Relaxed surfaces of ZnMg3Se4 (Pmn21)

Miller indices refer to the conventional cell with roughly a = 8.3 Å, b = 7.2 Å, c = 6.7 Å. A slab's termination, or an adsorbate's site, needn't be the most stable one. Unless it was free, the lattice is the bulk crystal's, which may come from another functional.

A (120) slab (24 Mg, 32 Se and 8 Zn atoms), relaxed in r2SCAN+rVV10:
64
Lattice="6.7376 0 0 0 18.0982 0 0 0 27.1331" pbc="T T F"
Se 4.113 1.31 7.025
Se 0.764 3.953 7.376
Mg 6.47 1.705 7.662
Mg 3.127 3.403 7.902
Se 4.138 8.537 7.922
Se 0.922 11.095 8.179
Mg 6.523 8.914 8.558
Se 4.276 15.608 8.683
Zn 3.116 10.486 8.794
Mg 3.486 17.99 9.035
Se 0.86 18.058 9.171
Zn 6.442 15.961 9.437
Mg 0.073 4.788 9.662
Se 4.226 4.708 9.784
Mg 3.443 7.164 9.943
Se 0.859 7.198 10.096
Mg 0.08 11.935 10.414
Se 4.223 11.86 10.468
Mg 3.449 14.319 10.684
Se 0.861 14.367 10.811
Se 4.223 0.98 11.314
Mg 0.065 0.985 11.42
Zn 3.429 3.296 11.644
Se 0.966 3.359 11.622
Zn 0.058 8.105 12.245
Se 4.334 8.122 12.169
Se 0.857 10.437 12.407
Mg 3.435 10.499 12.498
Se 4.225 15.172 13.012
Mg 0.058 15.246 13.095
Mg 3.454 17.615 13.296
Se 0.876 17.664 13.38
Se 4.245 4.245 13.753
Mg 0.086 4.293 13.837
Mg 3.427 6.662 14.038
Se 0.857 6.736 14.121
Mg 0.067 11.41 14.635
Se 4.226 11.472 14.726
Zn 3.426 13.804 14.888
Se 0.965 13.787 14.964
Zn 0.06 0.514 15.489
Se 4.335 0.452 15.511
Mg 3.434 2.826 15.713
Se 0.854 2.83 15.819
Se 4.23 7.542 16.322
Mg 0.08 7.59 16.45
Se 0.854 10.048 16.665
Mg 3.449 9.973 16.719
Se 4.228 14.711 17.037
Mg 0.074 14.745 17.19
Se 0.857 17.201 17.349
Mg 3.442 17.121 17.472
Zn 3.073 5.948 17.696
Se 4.229 3.851 17.962
Mg 0.117 3.919 18.099
Zn 6.485 11.423 18.339
Se 0.907 6.3 18.45
Mg 3.154 12.995 18.575
Se 4.291 10.814 18.954
Mg 6.496 0.407 19.231
Se 0.769 13.371 19.211
Mg 3.101 2.105 19.471
Se 4.132 17.956 19.757
Se 0.744 2.501 20.108

A (112) slab (24 Mg, 32 Se and 8 Zn atoms), relaxed in r2SCAN+rVV10 with the first 24 atoms held:
64
Lattice="10.9842 0 0 -1.5728 12.7896 0 0 0 25.3596" pbc="T T F"
Mg 1.567 2.475 10.8
Se -0.848 10.377 10.814
Se 7.868 3.6 11.042
Zn 8.619 8.459 11.045
Zn 8.637 1.31 11.513
Se 6.337 9.263 11.496
Se 3.902 2.534 11.829
Mg 4.705 7.302 11.771
Mg 4.722 0.152 12.239
Se 2.37 8.197 12.283
Se -0.065 1.355 12.434
Mg 0.804 6.187 12.473
Se 9.388 7.019 12.887
Mg -0.81 11.769 12.977
Se 7.12 0.249 13.128
Mg 7.828 5.004 13.195
Se 5.43 5.757 13.678
Mg 6.273 10.644 13.664
Zn 3.913 3.839 13.909
Se 1.59 11.769 13.906
Se 1.632 4.643 14.359
Zn 2.359 9.479 14.376
Mg 0 2.682 14.635
Se 8.608 10.704 14.693
Se 9.662 4.069 7.168
Se 5.573 9.718 7.211
Mg -0.526 6.529 7.472
Se 5.482 2.348 7.835
Se 1.463 8.053 7.901
Mg 8.003 2.313 8.008
Mg 6.165 7.694 8.3
Se 1.747 1.261 8.558
Zn 4.053 0.687 8.776
Se 8.552 7.179 9.013
Zn 2.403 6.325 9.144
Se 8.669 0.188 9.338
Mg 5.556 10.824 9.379
Mg -1.445 12.374 9.39
Mg 9.405 4.833 9.556
Se 4.706 5.99 9.567
Mg 5.439 3.567 10.039
Mg 1.505 9.515 10.118
Se 3.135 11.557 10.066
Se 0.873 4.88 10.336
Se 8.643 3.543 15.092
Mg 9.289 8.251 15.172
Se 4.698 9.484 15.342
Mg 6.911 1.678 15.381
Se 4.44 2.462 15.949
Se 0.72 8.606 15.946
Mg 5.542 6.975 16.002
Mg 3.245 0.071 16.202
Zn 8.35 12.496 16.257
Se 0.893 1.093 16.489
Mg 1.539 6.292 16.461
Zn 9.262 5.132 16.835
Mg 2.102 3.339 16.94
Se 7.934 7.094 16.946
Mg 4.823 11.37 17.09
Se 7.994 0.422 17.35
Mg 2.743 8.99 17.469
Se 3.711 6.634 17.715
Se 0.28 4.788 18.045
Se 2.611 11.434 18.147

A (010) slab (12 Mg, 16 Se and 4 Zn atoms), relaxed in r2SCAN+rVV10:
32
Lattice="6.7376 0 0 0 8.3045 0 0 0 26.4846" pbc="T T F"
Se 4.072 4.152 7.006
Se 4.214 0 7.082
Mg 6.417 4.152 7.699
Zn 6.382 0 7.877
Mg 3.463 2.083 8.317
Mg 3.463 6.221 8.317
Se 0.841 2.014 8.454
Se 0.841 6.291 8.454
Se 4.233 2.132 10.819
Se 4.233 6.172 10.819
Mg 0.064 2.068 10.926
Mg 0.064 6.236 10.926
Mg 3.464 0 12.032
Zn 3.453 4.152 11.981
Se 0.99 4.152 12.051
Se 0.891 0 12.173
Se 4.26 4.152 14.312
Se 4.359 0 14.433
Zn 0.084 0 14.504
Mg 0.096 4.152 14.453
Mg 3.433 2.084 15.558
Mg 3.433 6.22 15.558
Se 0.864 2.02 15.666
Se 0.864 6.285 15.666
Se 4.21 2.138 18.031
Se 4.21 6.166 18.031
Mg 0.094 2.069 18.167
Mg 0.094 6.236 18.167
Zn 3.013 4.152 18.608
Mg 3.048 0 18.785
Se 0.845 4.152 19.402
Se 0.704 0 19.478

A (110) slab (12 Mg, 16 Se and 4 Zn atoms), relaxed in r2SCAN+rVV10:
32
Lattice="6.7376 0 0 0 10.9842 0 0 0 24.3301" pbc="T T F"
Se 0.916 2.423 6.998
Se 4.142 10.887 7.549
Zn 3.092 2.006 7.773
Mg 6.527 0.464 8.022
Se 0.776 6.385 8.3
Mg 0.135 3.997 8.843
Se 4.25 3.821 8.938
Mg 3.129 6.088 8.933
Mg 3.448 10.194 9.894
Se 0.862 10.241 9.979
Mg 0.091 7.789 10.274
Se 4.245 7.792 10.418
Se 0.872 3.084 11.207
Mg 3.459 3.124 11.309
Zn 0.065 0.798 11.713
Se 4.34 0.771 11.745
Zn 3.434 7.047 12.617
Se 0.971 7.074 12.585
Mg 0.09 4.721 13.021
Se 4.241 4.761 13.123
Se 0.876 0.053 13.912
Mg 3.46 0.056 14.056
Mg 0.079 8.635 14.436
Se 4.231 8.588 14.351
Mg 6.498 1.757 15.397
Se 0.881 4.024 15.392
Mg 3.504 3.848 15.487
Se 4.145 1.46 16.03
Mg 3.158 7.381 16.308
Zn 6.46 5.839 16.557
Se 0.773 7.942 16.781
Se 4.285 5.421 17.332

A (013) slab (30 Mg, 40 Se and 10 Zn atoms), relaxed in r2SCAN+rVV10 with the first 28 atoms held:
80
Lattice="8.3045 0 0 0 22.5961 0 0 0 25.074" pbc="T T F"
Mg 0 2.119 10.748
Zn 4.152 2.158 10.718
Se 2.135 3.502 11.144
Se 6.17 3.502 11.144
Mg 2.065 11.148 11.447
Mg 6.239 11.148 11.447
Se 2.017 13.714 11.483
Se 6.287 13.714 11.483
Mg 2.087 21.325 11.798
Mg 6.218 21.325 11.798
Se 4.152 0.189 12.186
Se 0 0.103 12.318
Zn 0 7.714 12.512
Mg 4.152 7.763 12.514
Se 0 10.169 12.598
Se 4.152 10.314 12.657
Mg 0 17.853 12.891
Zn 4.152 17.892 12.862
Se 2.135 19.235 13.287
Se 6.17 19.235 13.287
Mg 2.065 4.286 13.591
Mg 6.239 4.286 13.591
Se 2.017 6.851 13.627
Se 6.287 6.851 13.627
Mg 2.087 14.462 13.942
Mg 6.218 14.462 13.942
Se 4.152 15.922 14.33
Se 0 15.837 14.461
Se 1.775 4.884 7.058
Mg 2.042 2.584 7.794
Se 0.006 14.134 7.933
Se 4.158 14.159 7.878
Se 8.149 1.415 8.296
Se 4.326 1.669 8.33
Mg 2.102 12.909 8.325
Mg 6.214 12.92 8.363
Se 2.118 10.437 8.929
Se 6.2 10.432 8.932
Zn 0.051 21.901 9.149
Se 2.076 20.583 9.298
Se 6.288 20.594 9.305
Mg 4.176 22.051 9.271
Mg 2.074 5.415 9.377
Zn 4.159 9.288 9.414
Mg 0.009 9.268 9.661
Se 4.081 7.041 10.016
Mg 6.215 5.728 10.119
Se 0.086 6.904 10.179
Zn 8.302 14.563 10.304
Mg 4.154 14.629 10.357
Se 0.004 17.03 10.482
Se 4.163 17.137 10.504
Mg 2.063 18.418 10.509
Mg 6.256 18.438 10.529
Se 0.005 3.235 14.651
Se 4.152 3.426 14.723
Zn 0.057 0.725 14.835
Mg 4.189 0.867 14.831
Mg 0.006 10.815 15.14
Zn 4.055 10.984 15.262
Se 6.194 12.34 15.292
Se 1.899 12.566 15.618
Se 2.091 22.577 15.845
Se 6.317 0.071 15.877
Mg 2.276 20.091 15.938
Mg 6.293 20.201 16.07
Mg 2.023 7.661 16.19
Mg 6.186 7.711 16.214
Mg 7.967 13.729 16.512
Se 4.08 9.107 16.611
Zn 4.125 4.754 16.75
Se 8.271 8.998 16.747
Mg 4.897 16.689 16.677
Zn 8.012 17.033 16.719
Mg 8.28 4.587 16.795
Se 4.289 19.028 17.048
Se 0.148 19.24 16.993
Se 6.142 5.574 17.628
Se 2.11 5.553 17.65
Se 6.776 15.461 17.938

A (100) slab (12 Mg, 16 Se and 4 Zn atoms), relaxed in r2SCAN+rVV10 with the first 16 atoms held:
32
Lattice="6.7376 0 0 0 7.1894 0 0 0 28.9116" pbc="T T F"
Se 4.276 1.228 11.312
Zn 6.731 1.21 11.312
Mg 3.379 6.025 11.312
Se 0.808 6.082 11.312
Se 0.8 2.366 13.33
Mg 3.37 2.385 13.399
Mg 0.001 4.804 13.378
Se 4.169 4.823 13.447
Se 4.176 1.107 15.464
Mg 0.01 1.165 15.464
Se 0.907 5.961 15.464
Zn 3.362 5.979 15.464
Mg 3.37 2.385 17.53
Se 4.169 4.823 17.482
Se 0.8 2.366 17.599
Mg 0.001 4.804 17.551
Se 4.098 1.219 7.007
Se 0.879 5.846 7.019
Mg 6.488 0.803 7.588
Zn 3.082 6.383 7.664
Mg 3.406 2.382 9.158
Mg 0.053 4.809 9.183
Se 4.192 4.843 9.184
Se 0.815 2.354 9.303
Se 4.277 1.233 19.623
Se 0.798 6.065 19.634
Zn 0.027 1.239 19.684
Mg 3.392 6.013 19.669
Mg 3.114 2.72 21.305
Mg 6.46 4.465 21.289
Se 0.721 2.229 21.783
Se 4.09 4.933 21.86
